Relaxed structures: SrPt2Zn3

One point defect at a time was put into SrPt2Zn3: Sr interstitial; O interstitial. The perfect cell has 36 atoms. Its lattice was held, and the atoms relaxed.

A neutral Sr interstitial in SrPt2Zn3 (P6/mmm), 36-atom cell, relaxed in r2SCAN:
{"group": "R3m", "cell": {"a": 9.652, "c": 24.538}, "sites": [["Pt", "18c", 0.0012, 0.3334, 0.8357], ["Pt", "18c", 0.0177, 0.351, 0.669], ["Sr", "3a", 0, 0, 0.0601], ["Sr", "3a", 0, 0, 0.1842], ["Sr", "3a", 0, 0, 0.3376], ["Sr", "3a", 0, 0, 0.5023], ["Sr", "3a", 0, 0, 0.6671], ["Sr", "3a", 0, 0, 0.8205], ["Sr", "3a", 0, 0, 0.9446], ["Zn", "9b", 0.0013, 0.5007, 0.0825], ["Zn", "9b", 0.0193, 0.5097, 0.4197], ["Zn", "9b", 0.0225, 0.5113, 0.2503], ["Zn", "9b", 0.1673, 0.3347, 0.2555], ["Zn", "9b", 0.1763, 0.3526, 0.9182], ["Zn", "9b", 0.1779, 0.3559, 0.0876]]}

A neutral Sr interstitial in SrPt2Zn3 (P6/mmm), 36-atom cell, relaxed in PBEsol:
{"group": "R3m", "cell": {"a": 9.55, "c": 24.529}, "sites": [["Pt", "18c", 0.0007, 0.3334, 0.8314], ["Pt", "18c", 0.018, 0.3513, 0.6647], ["Sr", "3a", 0, 0, 0.0556], ["Sr", "3a", 0, 0, 0.1795], ["Sr", "3a", 0, 0, 0.3332], ["Sr", "3a", 0, 0, 0.498], ["Sr", "3a", 0, 0, 0.663], ["Sr", "3a", 0, 0, 0.8167], ["Sr", "3a", 0, 0, 0.9406], ["Zn", "9b", 0.0012, 0.5006, 0.0781], ["Zn", "9b", 0.0196, 0.5098, 0.4156], ["Zn", "9b", 0.0231, 0.5115, 0.2462], ["Zn", "9b", 0.1673, 0.3345, 0.2513], ["Zn", "9b", 0.1764, 0.3529, 0.9138], ["Zn", "9b", 0.1782, 0.3565, 0.0833]]}

A neutral O interstitial in SrPt2Zn3 (P6/mmm), 36-atom cell, relaxed in r2SCAN:
{"group": "C2", "cell": {"a": 16.718, "b": 9.652, "c": 9.897, "beta": 124.27}, "sites": [["O", "2a", 0, 0.0023, 0], ["Pt", "4c", 0.0831, 0.4177, 0.2482], ["Pt", "4c", 0.0854, 0.2507, 0.7516], ["Pt", "4c", 0.0865, 0.918, 0.7458], ["Pt", "4c", 0.0872, 0.7381, 0.2582], ["Pt", "4c", 0.2448, 0.4135, 0.7472], ["Pt", "4c", 0.2499, 0.7525, 0.7504], ["Sr", "4c", 0.0841, 0.5853, 0.7533], ["Sr", "4c", 0.0859, 0.0818, 0.2576], ["Sr", "4c", 0.2486, 0.5847, 0.2469], ["Zn", "2a", 0, 0.5877, 0], ["Zn", "2b", 0, 0.085, 0.5], ["Zn", "4c", 0.08, 0.8436, 0.9987], ["Zn", "4c", 0.0804, 0.3343, 0.4958], ["Zn", "4c", 0.0822, 0.8313, 0.4964], ["Zn", "4c", 0.0834, 0.3339, 0.9994], ["Zn", "4c", 0.1668, 0.0832, 0.0012], ["Zn", "4c", 0.1671, 0.5802, 0.5053], ["Zn", "4c", 0.2484, 0.8344, 0.9987], ["Zn", "4c", 0.2494, 0.3335, 0.4997]]}

A neutral O interstitial in SrPt2Zn3 (P6/mmm), 36-atom cell, relaxed in PBEsol:
{"group": "C2", "cell": {"a": 16.542, "b": 9.55, "c": 9.862, "beta": 123.99}, "sites": [["O", "2b", 0, 0.8429, 0.5], ["Pt", "4c", 0.0833, 0.2511, 0.7486], ["Pt", "4c", 0.0853, 0.0837, 0.2512], ["Pt", "4c", 0.0863, 0.7505, 0.2465], ["Pt", "4c", 0.0865, 0.5728, 0.7564], ["Pt", "4c", 0.2454, 0.2466, 0.2476], ["Pt", "4c", 0.2497, 0.5856, 0.2502], ["Sr", "4c", 0.0842, 0.4181, 0.2535], ["Sr", "4c", 0.0864, 0.9151, 0.7591], ["Sr", "4c", 0.2485, 0.4175, 0.7465], ["Zn", "2a", 0, 0.9176, 0], ["Zn", "2b", 0, 0.4202, 0.5], ["Zn", "4c", 0.0797, 0.6775, 0.4987], ["Zn", "4c", 0.0807, 0.1676, 0.9962], ["Zn", "4c", 0.0821, 0.6642, 0.9965], ["Zn", "4c", 0.0831, 0.1663, 0.4993], ["Zn", "4c", 0.1655, 0.9163, 0.5012], ["Zn", "4c", 0.1668, 0.414, 0.0045], ["Zn", "4c", 0.2486, 0.667, 0.499], ["Zn", "4c", 0.2495, 0.1664, 0.9999]]}
